Relaxed structures: ScPt3Al2

One point defect at a time was put into ScPt3Al2: Sc-on-Al antisite; Sc vacancy; Pt-on-Sc antisite. The perfect cell has 48 atoms. Its lattice was held, and the atoms relaxed.

ScPt3Al2 (P63/mmc), relaxed in r2SCAN+rVV10:
{"group": "P6_3/mmc", "cell": {"a": 4.262, "c": 12.051}, "sites": [["Al", "4f", "1/3", "2/3", 0.5814], ["Pt", "2a", 0, 0, 0], ["Pt", "4f", "1/3", "2/3", 0.1318], ["Sc", "2b", 0, 0, 0.25]]}

A neutral Sc-on-Al antisite in ScPt3Al2 (P63/mmc), 48-atom cell, relaxed in r2SCAN:
{"group": "P3m1", "cell": {"a": 8.544, "c": 12.106}, "sites": [["Al", "1a", 0, 0, 0.9167], ["Al", "1c", "2/3", "1/3", 0.0814], ["Al", "1c", "2/3", "1/3", 0.4148], ["Al", "3d", 0.0007, 0.5003, 0.9205], ["Al", "3d", 0.1661, 0.3322, 0.4202], ["Al", "3d", 0.1667, 0.3334, 0.081], ["Al", "3d", 0.5001, 0.0002, 0.5789], ["Pt", "1a", 0, 0, 0.13], ["Pt", "1a", 0, 0, 0.3648], ["Pt", "1b", "1/3", "2/3", 0.4952], ["Pt", "1b", "1/3", "2/3", 0.9995], ["Pt", "1c", "2/3", "1/3", 0.6308], ["Pt", "1c", "2/3", "1/3", 0.869], ["Pt", "3d", 0.0001, 0.5, 0.1316], ["Pt", "3d", 0.1661, 0.3322, 0.8682], ["Pt", "3d", 0.1726, 0.3451, 0.6348], ["Pt", "3d", 0.3334, 0.1667, 0.9999], ["Pt", "3d", 0.3386, 0.1693, 0.4997], ["Pt", "3d", 0.5002, 0.0004, 0.3664], ["Sc", "1a", 0, 0, 0.5861], ["Sc", "1b", "1/3", "2/3", 0.2503], ["Sc", "1b", "1/3", "2/3", 0.7535], ["Sc", "3d", 0.3331, 0.1666, 0.2494], ["Sc", "3d", 0.3418, 0.1709, 0.7521]]}

A neutral Sc-on-Al antisite in ScPt3Al2 (P63/mmc), 48-atom cell, relaxed in PBEsol:
{"group": "P3m1", "cell": {"a": 8.533, "c": 11.963}, "sites": [["Al", "1a", 0, 0, 0.9137], ["Al", "1c", "2/3", "1/3", 0.0841], ["Al", "1c", "2/3", "1/3", 0.4124], ["Al", "3d", 0.0006, 0.5003, 0.9177], ["Al", "3d", 0.1659, 0.3318, 0.4177], ["Al", "3d", 0.1667, 0.3334, 0.0839], ["Al", "3d", 0.5002, 0.0004, 0.5816], ["Pt", "1a", 0, 0, 0.1296], ["Pt", "1a", 0, 0, 0.3645], ["Pt", "1b", "1/3", "2/3", 0.4957], ["Pt", "1b", "1/3", "2/3", 0.9997], ["Pt", "1c", "2/3", "1/3", 0.6308], ["Pt", "1c", "2/3", "1/3", 0.8691], ["Pt", "3d", 0, 0.5, 0.1314], ["Pt", "3d", 0.1662, 0.3324, 0.8685], ["Pt", "3d", 0.1721, 0.3442, 0.6346], ["Pt", "3d", 0.3334, 0.1667, 0.9999], ["Pt", "3d", 0.3383, 0.1691, 0.4999], ["Pt", "3d", 0.5001, 0.0002, 0.3667], ["Sc", "1a", 0, 0, 0.5872], ["Sc", "1b", "1/3", "2/3", 0.2504], ["Sc", "1b", "1/3", "2/3", 0.7531], ["Sc", "3d", 0.3333, 0.1667, 0.2494], ["Sc", "3d", 0.341, 0.1705, 0.7519]]}

A neutral Sc-on-Al antisite in ScPt3Al2 (P63/mmc), 48-atom cell, relaxed in r2SCAN+rVV10:
{"group": "P3m1", "cell": {"a": 8.524, "c": 12.051}, "sites": [["Al", "1a", 0, 0, 0.916], ["Al", "1c", "2/3", "1/3", 0.0822], ["Al", "1c", "2/3", "1/3", 0.4143], ["Al", "3d", 0.0007, 0.5003, 0.9198], ["Al", "3d", 0.1661, 0.3322, 0.4195], ["Al", "3d", 0.1667, 0.3334, 0.0817], ["Al", "3d", 0.5002, 0.0003, 0.5795], ["Pt", "1a", 0, 0, 0.13], ["Pt", "1a", 0, 0, 0.3648], ["Pt", "1b", "1/3", "2/3", 0.4953], ["Pt", "1b", "1/3", "2/3", 0.9995], ["Pt", "1c", "2/3", "1/3", 0.6309], ["Pt", "1c", "2/3", "1/3", 0.8691], ["Pt", "3d", 0.0001, 0.5, 0.1315], ["Pt", "3d", 0.1661, 0.3322, 0.8682], ["Pt", "3d", 0.1725, 0.345, 0.6348], ["Pt", "3d", 0.3334, 0.1667, 0.9999], ["Pt", "3d", 0.3384, 0.1692, 0.4998], ["Pt", "3d", 0.5002, 0.0004, 0.3664], ["Sc", "1a", 0, 0, 0.5868], ["Sc", "1b", "1/3", "2/3", 0.2502], ["Sc", "1b", "1/3", "2/3", 0.7533], ["Sc", "3d", 0.3331, 0.1666, 0.2494], ["Sc", "3d", 0.3416, 0.1708, 0.752]]}

A neutral Sc vacancy in ScPt3Al2 (P63/mmc), 48-atom cell, relaxed in r2SCAN:
{"group": "P-6m2", "cell": {"a": 8.544, "c": 12.106}, "sites": [["Al", "2h", "1/3", "2/3", 0.1694], ["Al", "2i", "2/3", "1/3", 0.3302], ["Al", "6n", 0.1669, 0.3338, 0.3295], ["Al", "6n", 0.326, 0.163, 0.1635], ["Pt", "2g", 0, 0, 0.2509], ["Pt", "2h", "1/3", "2/3", 0.3817], ["Pt", "2i", "2/3", "1/3", 0.1183], ["Pt", "6n", 0.1698, 0.3397, 0.1177], ["Pt", "6n", 0.3335, 0.1668, 0.3813], ["Pt", "6n", 0.5016, 0.0032, 0.2507], ["Sc", "1b", 0, 0, 0.5], ["Sc", "3j", 0.5004, 0.0008, 0], ["Sc", "3k", 0.5005, 0.001, 0.5]]}

A neutral Sc vacancy in ScPt3Al2 (P63/mmc), 48-atom cell, relaxed in PBEsol:
{"group": "P-6m2", "cell": {"a": 8.533, "c": 11.963}, "sites": [["Al", "2h", "1/3", "2/3", 0.1675], ["Al", "2i", "2/3", "1/3", 0.3326], ["Al", "6n", 0.1669, 0.3337, 0.3322], ["Al", "6n", 0.3259, 0.163, 0.1601], ["Pt", "2g", 0, 0, 0.2506], ["Pt", "2h", "1/3", "2/3", 0.3818], ["Pt", "2i", "2/3", "1/3", 0.1184], ["Pt", "6n", 0.1698, 0.3396, 0.1179], ["Pt", "6n", 0.3335, 0.1668, 0.381], ["Pt", "6n", 0.5015, 0.003, 0.2506], ["Sc", "1b", 0, 0, 0.5], ["Sc", "3j", 0.5001, 0.0002, 0], ["Sc", "3k", 0.5006, 0.0012, 0.5]]}

A neutral Sc vacancy in ScPt3Al2 (P63/mmc), 48-atom cell, relaxed in r2SCAN+rVV10:
{"group": "P-6m2", "cell": {"a": 8.524, "c": 12.051}, "sites": [["Al", "2g", 0, 0, 0.1689], ["Al", "2h", "1/3", "2/3", 0.3308], ["Al", "6n", 0.3329, 0.1665, 0.3301], ["Al", "6n", 0.5037, 0.0073, 0.1625], ["Pt", "2g", 0, 0, 0.3817], ["Pt", "2h", "1/3", "2/3", 0.1183], ["Pt", "2i", "2/3", "1/3", 0.2506], ["Pt", "6n", 0.0001, 0.5001, 0.3812], ["Pt", "6n", 0.1682, 0.3364, 0.2506], ["Pt", "6n", 0.3273, 0.1637, 0.1177], ["Sc", "1f", "2/3", "1/3", 0.5], ["Sc", "3j", 0.167, 0.334, 0], ["Sc", "3k", 0.1671, 0.3343, 0.5]]}

A neutral Pt-on-Sc antisite in ScPt3Al2 (P63/mmc), 48-atom cell, relaxed in r2SCAN:
{"group": "P-6m2", "cell": {"a": 8.544, "c": 12.106}, "sites": [["Al", "2h", "1/3", "2/3", 0.1715], ["Al", "2i", "2/3", "1/3", 0.3293], ["Al", "6n", 0.1671, 0.3342, 0.3304], ["Al", "6n", 0.3272, 0.1636, 0.1625], ["Pt", "1a", 0, 0, 0], ["Pt", "2g", 0, 0, 0.2508], ["Pt", "2h", "1/3", "2/3", 0.3828], ["Pt", "2i", "2/3", "1/3", 0.1175], ["Pt", "6n", 0.1693, 0.3387, 0.1186], ["Pt", "6n", 0.3341, 0.1671, 0.381], ["Pt", "6n", 0.5013, 0.0027, 0.2502], ["Sc", "1b", 0, 0, 0.5], ["Sc", "3j", 0.0012, 0.5006, 0], ["Sc", "3k", 0.5011, 0.0022, 0.5]]}

A neutral Pt-on-Sc antisite in ScPt3Al2 (P63/mmc), 48-atom cell, relaxed in PBEsol:
{"group": "P-6m2", "cell": {"a": 8.533, "c": 11.963}, "sites": [["Al", "2h", "1/3", "2/3", 0.1696], ["Al", "2i", "2/3", "1/3", 0.3318], ["Al", "6n", 0.167, 0.334, 0.3331], ["Al", "6n", 0.327, 0.1635, 0.1589], ["Pt", "1a", 0, 0, 0], ["Pt", "2g", 0, 0, 0.2499], ["Pt", "2h", "1/3", "2/3", 0.3828], ["Pt", "2i", "2/3", "1/3", 0.1177], ["Pt", "6n", 0.1694, 0.3389, 0.1187], ["Pt", "6n", 0.334, 0.167, 0.3806], ["Pt", "6n", 0.5013, 0.0026, 0.2501], ["Sc", "1b", 0, 0, 0.5], ["Sc", "3j", 0.0017, 0.5009, 0], ["Sc", "3k", 0.5012, 0.0024, 0.5]]}

A neutral Pt-on-Sc antisite in ScPt3Al2 (P63/mmc), 48-atom cell, relaxed in r2SCAN+rVV10:
{"group": "P-6m2", "cell": {"a": 8.524, "c": 12.051}, "sites": [["Al", "2h", "1/3", "2/3", 0.171], ["Al", "2i", "2/3", "1/3", 0.33], ["Al", "6n", 0.1671, 0.3341, 0.331], ["Al", "6n", 0.3272, 0.1636, 0.1616], ["Pt", "1a", 0, 0, 0], ["Pt", "2g", 0, 0, 0.2504], ["Pt", "2h", "1/3", "2/3", 0.3828], ["Pt", "2i", "2/3", "1/3", 0.1176], ["Pt", "6n", 0.1693, 0.3387, 0.1186], ["Pt", "6n", 0.334, 0.167, 0.3809], ["Pt", "6n", 0.5013, 0.0027, 0.2501], ["Sc", "1b", 0, 0, 0.5], ["Sc", "3j", 0.0013, 0.5007, 0], ["Sc", "3k", 0.5011, 0.0022, 0.5]]}
